Relaxed crystal structures

LaV2Ag (Cmmm), relaxed in r2SCAN:
{"group": "Cmmm", "cell": {"a": 4.43, "b": 20.704, "c": 3.763}, "sites": [["La", "4i", 0, 0.3619, 0], ["V", "2a", 0, 0, 0], ["V", "2c", 0.5, 0, 0.5], ["V", "4j", 0, 0.0738, 0.5], ["Ag", "4j", 0, 0.2106, 0.5]]}

LaAg (Cmcm), relaxed in r2SCAN:
{"group": "Cmcm", "cell": {"a": 4.024, "b": 11.559, "c": 4.941}, "sites": [["La", "4c", 0, 0.1392, 0.25], ["Ag", "4c", 0, 0.4239, 0.25]]}

LaAg (P21/m), no spin, relaxed in r2SCAN:
{"group": "P2_1/m", "cell": {"a": 3.985, "b": 4.953, "c": 5.957, "beta": 103.61}, "sites": [["La", "2e", 0.1102, 0.25, 0.2762], ["Ag", "2e", 0.4395, 0.25, 0.8423]]}

LaV2Ag (Cmcm), relaxed in r2SCAN:
{"group": "Cmcm", "cell": {"a": 4.171, "b": 92.202, "c": 4.434}, "sites": [["V", "4c", 0, 0.0079, 0.75], ["V", "4c", 0.5, 0.0079, 0.25], ["V", "4c", 0, 0.0241, 0.25], ["V", "4c", 0.5, 0.0241, 0.75], ["V", "4c", 0, 0.0407, 0.75], ["V", "4c", 0.5, 0.0407, 0.25], ["V", "4c", 0, 0.0562, 0.25], ["V", "4c", 0.5, 0.0567, 0.75], ["V", "4c", 0, 0.0719, 0.75], ["V", "4c", 0.5, 0.0717, 0.25], ["Ag", "4c", 0, 0.0912, 0.25], ["La", "4c", 0.5, 0.1008, 0.75], ["La", "4c", 0, 0.1282, 0.25], ["Ag", "4c", 0.5, 0.1388, 0.75], ["Ag", "4c", 0.5, 0.158, 0.25], ["La", "4c", 0, 0.1685, 0.75], ["La", "4c", 0.5, 0.196, 0.25], ["Ag", "4c", 0, 0.2065, 0.75], ["Ag", "4c", 0, 0.2258, 0.25], ["La", "4c", 0.5, 0.2363, 0.75]]}

LaV2Ag (Pmma), relaxed in r2SCAN:
{"group": "Pmma", "cell": {"a": 4.431, "b": 4.171, "c": 55.299}, "sites": [["La", "2e", 0.25, 0, 0.0336], ["La", "2e", 0.25, 0, 0.2596], ["La", "2e", 0.25, 0, 0.8076], ["La", "2f", 0.25, 0.5, 0.1465], ["La", "2f", 0.25, 0.5, 0.695], ["La", "2f", 0.25, 0.5, 0.9206], ["V", "2e", 0.25, 0, 0.3794], ["V", "2e", 0.25, 0, 0.4331], ["V", "2e", 0.25, 0, 0.486], ["V", "2e", 0.25, 0, 0.5404], ["V", "2e", 0.25, 0, 0.5946], ["V", "2e", 0.25, 0, 0.6466], ["V", "2f", 0.25, 0.5, 0.3536], ["V", "2f", 0.25, 0.5, 0.4054], ["V", "2f", 0.25, 0.5, 0.4597], ["V", "2f", 0.25, 0.5, 0.5139], ["V", "2f", 0.25, 0.5, 0.5668], ["V", "2f", 0.25, 0.5, 0.6215], ["Ag", "2e", 0.25, 0, 0.0969], ["Ag", "2e", 0.25, 0, 0.3211], ["Ag", "2e", 0.25, 0, 0.8709], ["Ag", "2f", 0.25, 0.5, 0.2099], ["Ag", "2f", 0.25, 0.5, 0.7581], ["Ag", "2f", 0.25, 0.5, 0.9839]]}
